Relaxed structures from a DFT study of cyclo[CH2CHCHCH2CHCHCHCH] adsorbed on Cu(111)

They can include metastable forms and reference structures, such as a clean host or a free molecule. Learned potentials proposed many of the starting structures, and made any amorphous part.

A slab (C8Cu64H10), relaxed in rev-vdW-DF2 with the first 32 atoms held:
82
Lattice="10.2041 0 0 -5.102 8.837 0 0 0 25" pbc="T T F"
Cu 1.276 0.736 6
Cu 3.826 0.736 6
Cu 6.378 0.736 6
Cu 8.929 0.736 6
Cu 0 2.946 6
Cu 2.551 2.946 6
Cu 5.102 2.946 6
Cu 7.653 2.946 6
Cu -1.276 5.155 6
Cu 1.275 5.155 6
Cu 3.826 5.155 6
Cu 6.378 5.155 6
Cu -2.551 7.364 6
Cu 0 7.364 6
Cu 2.551 7.364 6
Cu 5.102 7.364 6
Cu 0 0 8.083
Cu 2.551 0 8.083
Cu 5.102 0 8.083
Cu 7.653 0 8.083
Cu -1.276 2.209 8.083
Cu 1.275 2.209 8.083
Cu 3.826 2.209 8.083
Cu 6.378 2.209 8.083
Cu -2.551 4.418 8.083
Cu 0 4.418 8.083
Cu 2.551 4.418 8.083
Cu 5.102 4.418 8.083
Cu -3.827 6.628 8.083
Cu -1.276 6.628 8.083
Cu 1.276 6.628 8.083
Cu 3.826 6.628 8.083
Cu -0.027 1.486 10.136
Cu 2.513 1.495 10.131
Cu 5.061 1.484 10.117
Cu 7.627 1.488 10.139
Cu -1.302 3.698 10.14
Cu 6.343 3.702 10.13
Cu -2.579 5.921 10.116
Cu -3.866 8.12 10.132
Cu -1.306 8.119 10.122
Cu 1.24 3.727 10.166
Cu 3.787 3.729 10.161
Cu -0.001 5.894 10.167
Cu 5.043 5.902 10.159
Cu 1.273 8.103 10.163
Cu 3.768 8.106 10.169
Cu 2.516 5.91 10.32
Cu 5.073 2.94 12.15
Cu 6.375 5.186 12.145
Cu -0.069 7.409 12.135
Cu 1.233 0.758 12.206
Cu 3.773 0.761 12.191
Cu 6.321 0.807 12.158
Cu 8.89 0.786 12.196
Cu -0.066 2.943 12.191
Cu 2.496 2.946 12.163
Cu 7.609 2.973 12.211
Cu -1.359 5.173 12.159
Cu -2.598 7.4 12.19
Cu 5.07 7.411 12.166
Cu 1.188 5.114 12.397
Cu 3.848 5.148 12.386
Cu 2.529 7.453 12.4
H 4.521 3.485 14.372
H 5.606 5.552 14.382
C 0.84 5.945 14.446
H -0.251 6.068 14.434
C 1.52 7.223 14.438
H 0.809 8.061 14.412
C 3.881 4.363 14.534
C 4.521 5.578 14.545
C 1.251 4.614 14.575
C 2.853 7.623 14.578
H 0.413 3.92 14.703
H 2.966 8.704 14.713
H 2.429 2.951 15.121
C 2.537 4.047 15.133
C 4.016 6.853 15.165
H 4.866 7.551 15.206
H 2.579 4.342 16.206
H 3.752 6.621 16.221

A slab (C8Cu64H10), relaxed in rev-vdW-DF2 with the first 32 atoms held:
82
Lattice="10.2041 0 0 -5.102 8.837 0 0 0 25" pbc="T T F"
Cu 1.276 0.736 6
Cu 3.826 0.736 6
Cu 6.378 0.736 6
Cu 8.929 0.736 6
Cu 0 2.946 6
Cu 2.551 2.946 6
Cu 5.102 2.946 6
Cu 7.653 2.946 6
Cu -1.276 5.155 6
Cu 1.275 5.155 6
Cu 3.826 5.155 6
Cu 6.378 5.155 6
Cu -2.551 7.364 6
Cu 0 7.364 6
Cu 2.551 7.364 6
Cu 5.102 7.364 6
Cu 0 0 8.083
Cu 2.551 0 8.083
Cu 5.102 0 8.083
Cu 7.653 0 8.083
Cu -1.276 2.209 8.083
Cu 1.275 2.209 8.083
Cu 3.826 2.209 8.083
Cu 6.378 2.209 8.083
Cu -2.551 4.418 8.083
Cu 0 4.418 8.083
Cu 2.551 4.418 8.083
Cu 5.102 4.418 8.083
Cu -3.827 6.628 8.083
Cu -1.276 6.628 8.083
Cu 1.276 6.628 8.083
Cu 3.826 6.628 8.083
Cu -0.041 1.492 10.14
Cu 2.521 1.489 10.133
Cu 5.071 1.491 10.134
Cu 7.612 1.487 10.135
Cu -1.314 3.697 10.141
Cu 1.238 3.704 10.143
Cu 3.795 3.698 10.13
Cu -0.037 5.916 10.133
Cu 2.513 5.915 10.126
Cu -1.309 8.12 10.129
Cu 1.24 8.123 10.134
Cu 6.34 3.727 10.175
Cu -2.607 5.895 10.168
Cu 5.09 5.928 10.24
Cu -3.884 8.114 10.164
Cu 3.811 8.106 10.181
Cu 3.727 5.154 12.147
Cu -2.575 7.404 12.136
Cu 1.236 0.801 12.165
Cu 3.781 0.76 12.198
Cu 6.325 0.755 12.206
Cu 8.871 0.779 12.201
Cu 5.045 2.946 12.176
Cu 7.615 2.948 12.196
Cu -0.05 2.971 12.217
Cu 2.494 2.964 12.196
Cu -1.294 5.169 12.174
Cu 1.214 5.176 12.203
Cu -0.049 7.389 12.203
Cu 2.478 7.385 12.179
Cu 6.334 5.13 12.398
Cu 5.026 7.425 12.4
H 3.958 4.396 14.427
H -3.531 7.999 14.434
C 6.573 5.88 14.53
H -2.538 5.963 14.499
H 3.064 6.146 14.468
C 5.932 7.191 14.502
C 6.101 4.595 14.741
C 4.632 7.636 14.706
H 4.543 8.724 14.79
H 6.882 3.837 14.857
C 4.718 4.183 15.202
C 3.441 6.853 15.228
H 4.703 3.092 15.34
H 2.618 7.56 15.406
C 4.376 4.904 16.478
C 3.804 6.117 16.489
H 4.665 4.431 17.421
H 3.63 6.625 17.442

A slab (C8Cu64H10), relaxed in rev-vdW-DF2 with the first 32 atoms held:
82
Lattice="10.2041 0 0 -5.102 8.837 0 0 0 25" pbc="T T F"
Cu 1.276 0.736 6
Cu 3.826 0.736 6
Cu 6.378 0.736 6
Cu 8.929 0.736 6
Cu 0 2.946 6
Cu 2.551 2.946 6
Cu 5.102 2.946 6
Cu 7.653 2.946 6
Cu -1.276 5.155 6
Cu 1.275 5.155 6
Cu 3.826 5.155 6
Cu 6.378 5.155 6
Cu -2.551 7.364 6
Cu 0 7.364 6
Cu 2.551 7.364 6
Cu 5.102 7.364 6
Cu 0 0 8.083
Cu 2.551 0 8.083
Cu 5.102 0 8.083
Cu 7.653 0 8.083
Cu -1.276 2.209 8.083
Cu 1.275 2.209 8.083
Cu 3.826 2.209 8.083
Cu 6.378 2.209 8.083
Cu -2.551 4.418 8.083
Cu 0 4.418 8.083
Cu 2.551 4.418 8.083
Cu 5.102 4.418 8.083
Cu -3.827 6.628 8.083
Cu -1.276 6.628 8.083
Cu 1.276 6.628 8.083
Cu 3.826 6.628 8.083
Cu 2.517 1.5 10.116
Cu -1.317 3.697 10.128
Cu 1.247 3.699 10.117
Cu 3.794 3.704 10.132
Cu 6.34 3.7 10.133
Cu -2.586 5.911 10.141
Cu -0.03 5.911 10.124
Cu 5.065 5.911 10.134
Cu -3.868 8.117 10.129
Cu -1.306 8.126 10.125
Cu -0.053 1.484 10.151
Cu 5.096 1.482 10.167
Cu 7.622 1.468 10.234
Cu 2.517 5.939 10.163
Cu 1.266 8.137 10.228
Cu 3.768 8.137 10.232
Cu 1.271 0.759 12.147
Cu -0.034 3.012 12.146
Cu -0.085 7.367 12.139
Cu 3.744 0.768 12.154
Cu 2.502 2.974 12.197
Cu 5.041 3.004 12.194
Cu 7.596 3.014 12.173
Cu -1.333 5.186 12.197
Cu 1.215 5.152 12.153
Cu 3.792 5.16 12.195
Cu 6.335 5.188 12.209
Cu -2.599 7.383 12.198
Cu 5.081 7.369 12.178
Cu 6.298 0.822 12.393
Cu 8.938 0.796 12.374
Cu 2.532 7.348 12.392
H 0.523 0.454 14.369
H -0.607 2.494 14.359
H 0.879 6.678 14.418
C 1.572 7.53 14.443
H -0.224 8.649 14.441
C 9.641 0.402 14.533
C 8.976 1.603 14.525
C 0.865 8.795 14.453
C 6.352 1.294 14.579
C 2.912 7.162 14.583
H 5.501 1.972 14.708
H 3.05 6.082 14.709
C 7.628 1.892 15.127
H 7.495 2.985 15.111
H 4.931 7.272 15.183
C 4.066 7.953 15.155
H 7.681 1.605 16.202
H 3.812 8.176 16.215
